Relaxed surfaces of ScCuS2 (P3m1)

Miller indices refer to the conventional cell with roughly a = 3.7 Å, c = 6.1 Å. A slab's termination, or an adsorbate's site, needn't be the most stable one. Unless it was free, the lattice is the bulk crystal's, which may come from another functional.

A (01-11) slab (5 Cu, 10 S and 5 Sc atoms), relaxed in r2SCAN with the first 4 atoms held:
20
Lattice="3.7341 0 0 -1.8671 6.8145 0 0 0 27.3586" pbc="T T F"
Cu 1.867 6.758 13.143
S 1.867 1.194 13.693
Sc 0 3.072 13.905
S 1.867 4.768 14.216
S 0 5.069 7.824
Cu 1.867 3.87 8.212
Sc 1.867 6.777 8.439
S 1.867 1.679 8.466
Cu 0 5.103 10.143
S 1.867 6.401 10.867
Sc 1.867 1.521 11.128
S 0 3.192 11.319
Cu 1.867 1.5 16.006
S 0 2.714 16.511
Sc 1.867 4.56 16.833
S 0 6.28 16.936
Cu 0 3.018 18.965
S 1.867 4.349 19.355
Sc 0 6.298 19.422
S 0 0.993 19.956

A (01-12) slab (7 Cu, 14 S and 7 Sc atoms), relaxed in r2SCAN with the first 12 atoms held:
28
Lattice="3.7341 0 0 0 8.8211 0 0 0 28.753" pbc="T T F"
S 1.867 6.45 11.848
Sc 0 4.745 12.102
Cu 0 1.537 12.39
S 1.867 2.899 12.507
S 0 0 14.047
Sc 1.867 7.116 14.301
Cu 1.867 3.908 14.589
S 0 5.27 14.706
S 1.867 2.371 16.246
Sc 0 0.666 16.5
Cu 0 6.279 16.788
S 1.867 7.641 16.905
S 1.867 1.705 7.442
Sc 0 0.086 7.901
S 1.867 7.059 7.903
Cu 0 6.03 8.572
S 0 4.101 9.638
Sc 1.867 2.401 9.839
Cu 1.867 7.842 10.075
S 0 0.517 10.343
S 0 4.71 18.377
Sc 1.867 2.996 18.694
S 0 1.15 19.133
Cu 1.867 8.544 19.071
Sc 0 5.528 20.709
S 1.867 7.122 20.814
Cu 0 2.537 20.889
S 1.867 3.65 21.362

A (01-13) slab (7 Cu, 14 S and 7 Sc atoms), relaxed in r2SCAN with the first 9 atoms held:
28
Lattice="3.7341 0 0 -1.8671 11.4061 0 0 0 26.5828" pbc="T T F"
Sc 0 5.503 11.429
S 1.867 3.77 12.182
Cu 0 2.411 12.33
S 0 9.878 12.552
Sc 1.867 8.254 13.13
S 0 6.52 13.883
Cu 1.867 5.162 14.031
S 0 1.222 14.253
Sc 0 11.004 14.83
S 1.867 1.617 7.435
Sc 0 0.134 8.215
S 0 9.717 8.592
S 0 4.456 9.175
Cu 1.867 8.838 9.445
Sc 1.867 2.865 9.596
S 0 1.028 10.524
Cu 0 10.945 10.549
S 1.867 7.163 10.882
S 1.867 9.262 15.635
Cu 0 7.82 15.806
S 1.867 3.969 15.914
Sc 0 2.395 16.509
Cu 1.867 10.882 17.126
S 1.867 0.619 17.486
S 0 6.856 17.843
Sc 1.867 5.277 18.033
Cu 1.867 2.412 18.796
S 0 3.573 19.046
